Relaxed structures: P63mc BeO(10-10) on P-3c1 Mg4Ta2O9(0001)

2 cells of BeO(10-10) on 1 of Mg4Ta2O9(0001), with [1-21-3] along [11-20]; the film is strained by +1.9% and −4.5% in the plane and +0.9% along its normal. The learned potential PET-MAD placed the film on the substrate, for up to three pairs of terminations. DFT then relaxed up to 6 Å on each side of the interface, with the rest of the substrate held and the rest of the film rigid, and the same atoms of each slab alone.

The interface (28 Be, 12 Mg, 55 O and 6 Ta atoms), relaxed in r2SCAN+rVV10:
101
Lattice="5.1353 0 0 -2.5676 4.4473 0 0 0 50.4" pbc="T T F"
Mg 0 2.961 7.138
O 1.677 0.121 7.525
O 4.188 1.387 7.522
O 1.836 2.927 7.525
Ta 2.567 4.443 8.355
Mg 2.567 1.479 8.887
O 0.747 1.298 9.841
O 3.316 3.148 9.843
O 1.068 4.444 9.841
Mg -0.001 2.964 10.71
Ta 0 0 11.336
O -0.748 1.55 12.155
O 1.6 3.025 12.155
O -0.851 4.32 12.155
Mg 2.568 1.482 13.108
Mg 0 2.965 13.56
O 3.419 0.127 14.513
O 0.968 1.423 14.513
O 3.316 2.897 14.513
Ta 0 0 15.323
Mg 2.568 1.482 15.991
O 1.486 0 16.824
O -0.743 1.287 16.824
O 1.825 3.161 16.824
Mg 0 2.965 17.657
Ta 0 0 18.325
O 0.748 1.55 19.135
O -1.6 3.025 19.135
O 0.851 4.32 19.135
Mg 2.568 1.482 20.088
Mg 0 2.965 20.539
O 1.716 0.127 21.493
O 4.167 1.423 21.493
O 1.819 2.897 21.493
Ta 2.563 4.444 22.306
Mg 2.564 1.487 22.962
O 1.033 4.433 23.748
O 0.767 1.235 23.837
O -1.834 3.187 23.833
Mg -0.014 2.899 24.596
Ta 5.039 0.009 25.328
O 4.19 1.565 25.919
O 1.459 3.037 25.94
O -1.277 4.41 26.704
Mg 2.481 1.61 26.851
Be -1.508 3.886 28.307
O 3.521 0.827 28.487
O 2.298 2.99 28.461
Be -0.291 1.585 28.665
O -0.33 3.052 29.145
Be 1.129 3.831 29.114
O 0.951 0.822 29.213
Be 2.413 1.659 29.301
Be 0.463 0.511 30.782
O 2.901 1.928 30.808
Be -0.808 2.777 30.772
O 1.6 4.136 30.759
Be 3.06 0.525 31.568
O 0.316 1.924 31.565
Be 1.76 2.762 31.569
O -0.961 4.153 31.575
O 3.533 0.811 33.108
Be -0.164 1.645 33.126
O 2.249 3.035 33.108
Be -1.448 3.869 33.126
O 0.965 0.812 33.931
Be 2.404 1.644 33.914
O -0.319 3.036 33.931
Be 1.12 3.868 33.914
Be 0.478 0.533 35.474
O 2.891 1.923 35.457
Be -0.806 2.757 35.474
O 1.607 4.146 35.457
Be 3.046 0.532 36.263
O 0.323 1.924 36.28
Be 1.762 2.756 36.263
O -0.961 4.148 36.28
O 3.533 0.811 37.806
Be -0.164 1.645 37.823
O 2.249 3.035 37.806
Be -1.448 3.869 37.823
O 0.965 0.812 38.629
Be 2.404 1.644 38.611
O -0.319 3.036 38.629
Be 1.12 3.868 38.611
Be 0.488 0.538 40.179
O 2.893 1.927 40.155
Be -0.795 2.762 40.179
O 1.609 4.15 40.155
Be 3.031 0.524 40.912
Be 1.747 2.748 40.912
O 0.327 1.927 40.962
O -0.957 4.151 40.962
O 3.535 0.815 42.53
O 2.251 3.038 42.53
Be -0.155 1.649 42.61
Be -1.438 3.872 42.61
Be 2.266 1.565 43.035
Be 0.982 3.789 43.035
O 0.988 0.826 43.278
O -0.296 3.049 43.278

The strained slab of P63mc BeO(10-10) alone (28 Be and 28 O atoms), relaxed in r2SCAN+rVV10:
56
Lattice="5.1353 0 0 -2.5676 4.4473 0 0 0 28" pbc="T T F"
O 3.565 0.833 6.58
O 2.281 3.056 6.58
Be -0.293 1.571 6.811
Be -1.576 3.794 6.811
Be 2.42 1.654 7.241
Be 1.137 3.878 7.241
O 0.971 0.818 7.323
O -0.313 3.041 7.323
Be 0.473 0.53 8.946
O 2.903 1.933 8.902
Be -0.811 2.754 8.946
O 1.619 4.156 8.903
Be 3.067 0.545 9.685
O 0.332 1.931 9.709
Be 1.783 2.768 9.685
O -0.952 4.155 9.709
O 3.542 0.818 11.241
O 2.258 3.042 11.241
Be -0.155 1.652 11.258
Be -1.439 3.875 11.258
Be 2.414 1.651 12.046
Be 1.13 3.875 12.046
O 0.974 0.819 12.064
O -0.31 3.043 12.064
Be 0.487 0.54 13.607
O 2.9 1.93 13.59
Be -0.797 2.764 13.607
O 1.616 4.153 13.59
Be 3.056 0.539 14.395
O 0.332 1.931 14.413
Be 1.772 2.763 14.395
O -0.952 4.155 14.413
O 3.542 0.818 15.938
O 2.258 3.042 15.938
Be -0.155 1.652 15.956
Be -1.439 3.875 15.956
Be 2.414 1.651 16.744
Be 1.13 3.875 16.744
O 0.974 0.819 16.761
O -0.31 3.043 16.761
Be 0.498 0.545 18.311
O 2.902 1.933 18.288
Be -0.786 2.769 18.311
O 1.618 4.157 18.288
Be 3.04 0.531 19.045
Be 1.757 2.755 19.045
O 0.336 1.934 19.095
O -0.948 4.158 19.095
O 3.544 0.822 20.663
Be -0.145 1.655 20.743
O 2.26 3.045 20.663
Be -1.429 3.879 20.743
Be 2.276 1.572 21.168
Be 0.992 3.796 21.168
O 0.997 0.832 21.411
O -0.286 3.056 21.411
